Relaxed crystal structures

AuTaWTe5 (P63mc), relaxed in r2SCAN+rVV10:
{"group": "P6_3mc", "cell": {"a": 3.625, "c": 37.198}, "sites": [["Au", "2b", "1/3", "2/3", 0], ["Ta", "2a", 0, 0, 0.1197], ["W", "2b", "1/3", "2/3", 0.8058], ["Te", "2a", 0, 0, 0.2585], ["Te", "2a", 0, 0, 0.3534], ["Te", "2b", "1/3", "2/3", 0.071], ["Te", "2b", "1/3", "2/3", 0.1685], ["Te", "2b", "1/3", "2/3", 0.4515]]}

AuTaWTe5 (P2/m), relaxed in r2SCAN+rVV10:
{"group": "P2/m", "cell": {"a": 6.48, "b": 3.611, "c": 19.402, "beta": 105.81}, "sites": [["Au", "1a", 0, 0, 0], ["Au", "1e", 0.5, 0.5, 0], ["Te", "2n", 0.2485, 0.5, 0.0827], ["Ta", "2m", 0.8534, 0, 0.3128], ["W", "2n", 0.2164, 0.5, 0.3233], ["Te", "2m", 0.2105, 0, 0.4283], ["Te", "2n", 0.6655, 0.5, 0.3927], ["Te", "2n", 0.8647, 0.5, 0.2056], ["Te", "2m", 0.3979, 0, 0.246]]}

AuTaWTe5 (C2/m), relaxed in r2SCAN+rVV10:
{"group": "C2/m", "cell": {"a": 16.283, "b": 3.294, "c": 17.874, "beta": 113.57}, "sites": [["W", "4i", 0.2451, 0, 0.8827], ["Ta", "4i", 0.7552, 0, 0.7541], ["Te", "4i", 0.3947, 0, 0.8513], ["Te", "4i", 0.8514, 0, 0.0133], ["Te", "4i", 0.6078, 0, 0.7951], ["Te", "4i", 0.1347, 0, 0.6226], ["Te", "4i", 0.8745, 0, 0.6633], ["Au", "4i", 0.1747, 0, 0.4943]]}

AuTaWTe4I (C2/m), no spin, relaxed in r2SCAN+rVV10:
{"group": "C2/m", "cell": {"a": 16.054, "b": 3.486, "c": 17.707, "beta": 114.36}, "sites": [["W", "4i", 0.2497, 0, 0.8845], ["Ta", "4i", 0.765, 0, 0.7575], ["Te", "4i", 0.4022, 0, 0.8545], ["Te", "4i", 0.8499, 0, 0.015], ["Te", "4i", 0.6153, 0, 0.7978], ["Te", "4i", 0.145, 0, 0.6284], ["I", "4i", 0.881, 0, 0.6669], ["Au", "4i", 0.1755, 0, 0.4964]]}

Au2TaTe4 (I-42m), relaxed in r2SCAN+rVV10:
{"group": "I-42m", "cell": {"a": 6.067, "c": 11.788}, "sites": [["Ta", "2a", 0, 0, 0], ["Au", "4c", 0, 0.5, 0], ["Te", "8i", 0.2375, 0.2375, 0.1432]]}

AuTaWTe5 (P2/m), relaxed in r2SCAN+rVV10:
{"group": "P2/m", "cell": {"a": 6.485, "b": 3.621, "c": 90.755, "beta": 92.19}, "sites": [["Au", "1a", 0, 0, 0], ["Au", "1e", 0.5, 0.5, 0], ["Te", "2n", 0.1884, 0.5, 0.0171], ["Au", "2n", 0.8707, 0.5, 0.05], ["Au", "2m", 0.3701, 0, 0.0498], ["Te", "2m", 0.06, 0, 0.067], ["Te", "2m", 0.6833, 0, 0.0329], ["Au", "2m", 0.7444, 0, 0.1002], ["Au", "2n", 0.2455, 0.5, 0.1002], ["Te", "2n", 0.9338, 0.5, 0.1171], ["Te", "2n", 0.5555, 0.5, 0.083], ["Ta", "2m", 0.379, 0, 0.1644], ["W", "2n", 0.7349, 0.5, 0.1666], ["Te", "2m", 0.6531, 0, 0.1882], ["Te", "2n", 0.1351, 0.5, 0.1808], ["Te", "2n", 0.466, 0.5, 0.1424], ["Te", "2m", 0.9705, 0, 0.1507], ["Ta", "2n", 0.0325, 0.5, 0.239], ["W", "2m", 0.3918, 0, 0.2412], ["Te", "2n", 0.3084, 0.5, 0.2627], ["Te", "2m", 0.7901, 0, 0.2553], ["Te", "2m", 0.1213, 0, 0.2172], ["Te", "2n", 0.6232, 0.5, 0.2248], ["Ta", "2m", 0.6868, 0, 0.3132], ["W", "2n", 0.0463, 0.5, 0.3154], ["Te", "2m", 0.9629, 0, 0.3369], ["Te", "2n", 0.4445, 0.5, 0.3296], ["Te", "2n", 0.7756, 0.5, 0.2915], ["Te", "2m", 0.2777, 0, 0.2991], ["Ta", "2n", 0.3394, 0.5, 0.3875], ["W", "2m", 0.6989, 0, 0.3897], ["Te", "2n", 0.6154, 0.5, 0.4112], ["Te", "2m", 0.0972, 0, 0.4039], ["Te", "2m", 0.4283, 0, 0.3658], ["Te", "2n", 0.9303, 0.5, 0.3734], ["Ta", "2m", 0.9904, 0, 0.4618], ["W", "2n", 0.3499, 0.5, 0.464], ["Te", "2m", 0.2681, 0, 0.4854], ["Te", "2n", 0.7484, 0.5, 0.4782], ["Te", "2n", 0.0791, 0.5, 0.44], ["Te", "2m", 0.5814, 0, 0.4476]]}

AuTaWTe5 (P1), relaxed in r2SCAN+rVV10:
{"group": "P1", "cell": {"a": 13.088, "b": 13.122, "c": 13.99, "alpha": 91.71, "beta": 81.48, "gamma": 91.58}, "sites": [["Ta", "1a", 0, 0, 0.5], ["Ta", "1a", 0.2087, 0.235, 0.5038], ["Ta", "1a", 0.3988, 0.4165, 0.5024], ["Ta", "1a", 0.6167, 0.6299, 0.4951], ["Ta", "1a", 0.8082, 0.8193, 0.4932], ["W", "1a", 0.2311, 0.9552, 0.5002], ["W", "1a", 0.4632, 0.1958, 0.4937], ["W", "1a", 0.635, 0.3589, 0.4928], ["W", "1a", 0.8647, 0.5968, 0.488], ["W", "1a", 0.0453, 0.7769, 0.4921], ["W", "1a", 0.978, 0.2815, 0.5045], ["W", "1a", 0.1645, 0.4606, 0.5117], ["W", "1a", 0.3455, 0.6411, 0.5088], ["W", "1a", 0.5762, 0.8795, 0.4996], ["W", "1a", 0.7473, 0.0403, 0.5019], ["Te", "1a", 0.1303, 0.0667, 0.6372], ["Te", "1a", 0.3396, 0.2665, 0.6453], ["Te", "1a", 0.5414, 0.4734, 0.632], ["Te", "1a", 0.7397, 0.6703, 0.6365], ["Te", "1a", 0.9307, 0.8661, 0.643], ["Te", "1a", 0.0781, 0.1697, 0.368], ["Te", "1a", 0.274, 0.369, 0.3585], ["Te", "1a", 0.474, 0.5685, 0.3646], ["Te", "1a", 0.6732, 0.7721, 0.3526], ["Te", "1a", 0.8738, 0.9713, 0.3524], ["Te", "1a", 0.8712, 0.1351, 0.6217], ["Te", "1a", 0.0754, 0.3334, 0.6532], ["Te", "1a", 0.2735, 0.5227, 0.6548], ["Te", "1a", 0.4736, 0.739, 0.6257], ["Te", "1a", 0.6761, 0.9214, 0.6486], ["Te", "1a", 0.1348, 0.9046, 0.3513], ["Te", "1a", 0.3357, 0.0994, 0.3798], ["Te", "1a", 0.5315, 0.3146, 0.3459], ["Te", "1a", 0.7401, 0.501, 0.3664], ["Te", "1a", 0.9416, 0.7159, 0.3448], ["Te", "1a", 0.2046, 0.7865, 0.6086], ["Te", "1a", 0.4108, 1.0077, 0.5877], ["Te", "1a", 0.6128, 0.1917, 0.6078], ["Te", "1a", 0.8121, 0.4109, 0.5796], ["Te", "1a", 0.0124, 0.6005, 0.6072], ["Te", "1a", 0.802, 0.2291, 0.4117], ["Te", "1a", 1.0061, 0.45, 0.3948], ["Te", "1a", 0.1951, 0.6369, 0.3954], ["Te", "1a", 0.395, 0.828, 0.416], ["Te", "1a", 0.5991, 0.0477, 0.3857], ["Ta", "1a", -0.0746, -0.0173, 0.0016], ["Ta", "1a", 0.119, 0.3879, -0.0011], ["Ta", "1a", 0.325, 0.788, 0.0099], ["Ta", "1a", 0.5255, 0.1858, -0.0027], ["Ta", "1a", 0.7164, 0.5847, -0.0094], ["Au", "1a", 0.1245, 0.8825, 0.0066], ["Au", "1a", 0.3264, 0.2969, -0.0094], ["Au", "1a", 0.5142, 0.6859, 0.0271], ["Au", "1a", 0.7265, 0.0815, -0.0121], ["Au", "1a", -0.0862, 0.4825, 0.001], ["Au", "1a", 0.0165, 0.1877, 0.0165], ["Au", "1a", 0.2162, 0.5929, -0.0138], ["Au", "1a", 0.4067, -0.0062, 0.0331], ["Au", "1a", 0.6355, 0.3805, -0.0441], ["Au", "1a", 0.8195, 0.7861, 0.0121], ["Te", "1a", 0.0477, 0.0341, 0.1311], ["Te", "1a", 0.2521, 0.4488, 0.115], ["Te", "1a", 0.4417, 0.8395, 0.1504], ["Te", "1a", 0.6697, 0.2487, 0.1005], ["Te", "1a", 0.8319, 0.628, 0.1276], ["Te", "1a", 0.7543, 0.9477, 0.1274], ["Te", "1a", -0.0424, 0.3487, 0.1338], ["Te", "1a", 0.1557, 0.7334, 0.1276], ["Te", "1a", 0.3613, 0.1685, 0.1335], ["Te", "1a", 0.5545, 0.5105, 0.1067], ["Te", "1a", -0.0081, 0.8285, 0.8822], ["Te", "1a", 0.1823, 0.2342, 0.8797], ["Te", "1a", 0.397, 0.6455, 0.8801], ["Te", "1a", 0.5747, 0.0217, 0.8881], ["Te", "1a", 0.8024, 0.4595, 0.8467], ["Te", "1a", 0.9055, 0.124, 0.8735], ["Te", "1a", 0.0842, 0.5223, 0.8696], ["Te", "1a", 0.2987, 0.9319, 0.8858], ["Te", "1a", 0.4946, 0.3025, 0.8518], ["Te", "1a", 0.6779, 0.7433, 0.8915]]}

AuTaWTe5 (C2/m), relaxed in r2SCAN+rVV10:
{"group": "C2/m", "cell": {"a": 32.813, "b": 3.564, "c": 8.04, "beta": 110.23}, "sites": [["Au", "2a", 0, 0, 0], ["Au", "2c", 0, 0, 0.5], ["W", "4i", 0.8122, 0, 0.0124], ["Ta", "4i", 0.3792, 0, 0.9847], ["Te", "4i", 0.8364, 0, 0.7181], ["Te", "4i", 0.2475, 0, 0.8065], ["Te", "4i", 0.3529, 0, 0.2764], ["Te", "4i", 0.9451, 0, 0.1815], ["Te", "4i", 0.4375, 0, 0.7824]]}

AuTaWTe5 (P-1), relaxed in r2SCAN+rVV10:
{"group": "P-1", "cell": {"a": 7.083, "b": 7.383, "c": 27.429, "alpha": 87.81, "beta": 86.85, "gamma": 61.21}, "sites": [["Au", "2i", 0.3271, 0.0105, 0.0318], ["Au", "2i", 0.6464, 0.3071, 0.0235], ["Au", "2i", 0.009, 0.6623, 0.0243], ["Te", "2i", -0.0287, -0.0053, 0.0724], ["Te", "2i", 0.3073, 0.3219, 0.0869], ["Te", "2i", 0.6583, 0.6392, 0.058], ["Ta", "2i", 0.1015, 0.6511, 0.2448], ["Ta", "2i", 0.6037, 0.6461, 0.2447], ["W", "2i", 0.1718, 0.0053, 0.2505], ["W", "2i", 0.6751, 0.0059, 0.2507], ["Te", "2i", 0.955, 0.9117, 0.3235], ["Te", "2i", 0.4562, 0.9091, 0.3229], ["Te", "2i", 0.3166, 0.7504, 0.1714], ["Te", "2i", 0.8158, 0.7531, 0.1717], ["Te", "2i", 0.8105, 0.254, 0.1946], ["Te", "2i", 0.3088, 0.2566, 0.199], ["Te", "2i", 0.4696, 0.3913, 0.3], ["Te", "2i", 0.9702, 0.3911, 0.3001], ["Ta", "2i", 0.9616, 0.3185, 0.497], ["W", "2i", 0.4657, 0.3228, 0.497], ["Te", "2i", 0.8167, 0.5812, 0.576], ["Te", "2i", 0.3251, 0.576, 0.5758], ["Te", "2i", 0.6673, 0.9333, 0.4491], ["Te", "2i", 0.1748, 0.9275, 0.4472]]}

AuTaWTe5 (P2/c), relaxed in r2SCAN+rVV10:
{"group": "P2/a", "cell": {"a": 12.966, "b": 3.625, "c": 36.781, "beta": 98.41}, "sites": [["Au", "4g", 0.2203, 0.2465, 0.073], ["Au", "4g", 0.3683, 0.7438, 0.0181], ["Te", "4g", 0.3671, 0.7455, 0.0899], ["Te", "4g", 0.0802, 0.7477, 0.0479], ["Ta", "4g", 0.0851, 0.001, 0.22], ["W", "4g", 0.2656, 0.5028, 0.2258], ["Te", "4g", 0.24, 0.0023, 0.2793], ["Te", "4g", 0.4757, 0.5002, 0.2606], ["Te", "4g", 0.1139, 0.5014, 0.1652], ["Te", "4g", 0.3689, 0.0044, 0.1851], ["Ta", "4g", 0.9662, 0.5, 0.4048], ["W", "4g", 0.1478, 0.0001, 0.4103], ["Te", "4g", 0.1232, 0.5001, 0.4638], ["Te", "4g", 0.358, 0, 0.4458], ["Te", "4g", -0.006, 0.0001, 0.3506], ["Te", "4g", 0.2507, 0.5001, 0.3694]]}

AuTaWTe5 (Pm), relaxed in r2SCAN+rVV10:
{"group": "Pm", "cell": {"a": 6.461, "b": 3.615, "c": 19.687, "beta": 106.21}, "sites": [["Au", "1a", 0, 0, 0], ["Au", "1b", 0.5053, 0.5, 0.0028], ["Te", "1b", 0.2486, 0.5, 0.0822], ["Te", "1b", 0.748, 0.5, 0.9185], ["Ta", "1a", 0.8575, 0, 0.3128], ["Ta", "1b", 0.2326, 0.5, 0.3213], ["Te", "1a", 0.219, 0, 0.4274], ["Te", "1b", 0.6835, 0.5, 0.3923], ["Te", "1b", 0.8706, 0.5, 0.2055], ["Te", "1a", 0.4095, 0, 0.2422], ["W", "1a", 0.1343, 0, 0.6795], ["W", "1b", 0.7722, 0.5, 0.6678], ["Te", "1a", 0.783, 0, 0.5658], ["Te", "1b", 0.3144, 0.5, 0.6009], ["Te", "1b", 0.1251, 0.5, 0.7821], ["Te", "1a", 0.5911, 0, 0.7457]]}

AuTaWTe5 (P21/m), relaxed in r2SCAN+rVV10:
{"group": "P2_1/m", "cell": {"a": 6.475, "b": 7.035, "c": 39.734, "beta": 91.46}, "sites": [["Au", "4f", 0.1216, 0.0045, 0.0643], ["Au", "4f", 0.6254, 0.0002, 0.0598], ["Te", "2e", 0.175, 0.25, 0.1122], ["Te", "2e", 0.6092, 0.25, 0.1075], ["Te", "2e", 0.0932, 0.75, 0.0175], ["Te", "2e", 0.6581, 0.75, 0.0123], ["Ta", "2e", 0.8072, 0.25, 0.2392], ["Ta", "2e", 0.8049, 0.75, 0.2393], ["W", "4f", 0.1653, -0.0006, 0.2434], ["Te", "2e", 0.0783, 0.25, 0.2934], ["Te", "2e", 0.0778, 0.75, 0.2934], ["Te", "4f", 0.5562, 0, 0.2765], ["Te", "4f", 0.9017, -0.0012, 0.1882], ["Te", "2e", 0.4029, 0.25, 0.2048], ["Te", "2e", 0.4003, 0.75, 0.2038], ["Ta", "4f", 0.4698, 0, 0.4111], ["W", "2e", 0.829, 0.25, 0.4152], ["W", "2e", 0.829, 0.75, 0.4152], ["Te", "4f", 0.7441, 0, 0.4654], ["Te", "2e", 0.2219, 0.25, 0.4492], ["Te", "2e", 0.2218, 0.75, 0.4492], ["Te", "2e", 0.5637, 0.25, 0.3604], ["Te", "2e", 0.5638, 0.75, 0.3603], ["Te", "4f", 0.0665, 0, 0.3777]]}

AuTaWTe5 (C2/m), relaxed in r2SCAN+rVV10:
{"group": "C2/m", "cell": {"a": 21.867, "b": 3.583, "c": 13.619, "beta": 127.57}, "sites": [["Au", "4i", 0.2119, 0, 0.3992], ["Ta", "4i", 0.0554, 0, 0.3197], ["W", "4i", 0.3131, 0, 0.0752], ["Te", "4i", 0.0915, 0, 0.935], ["Te", "4i", 0.2294, 0, 0.8262], ["Te", "4i", 0.3584, 0, 0.4785], ["Te", "4i", 0.4049, 0, 0.7935], ["Te", "4i", 0.4533, 0, 0.318]]}
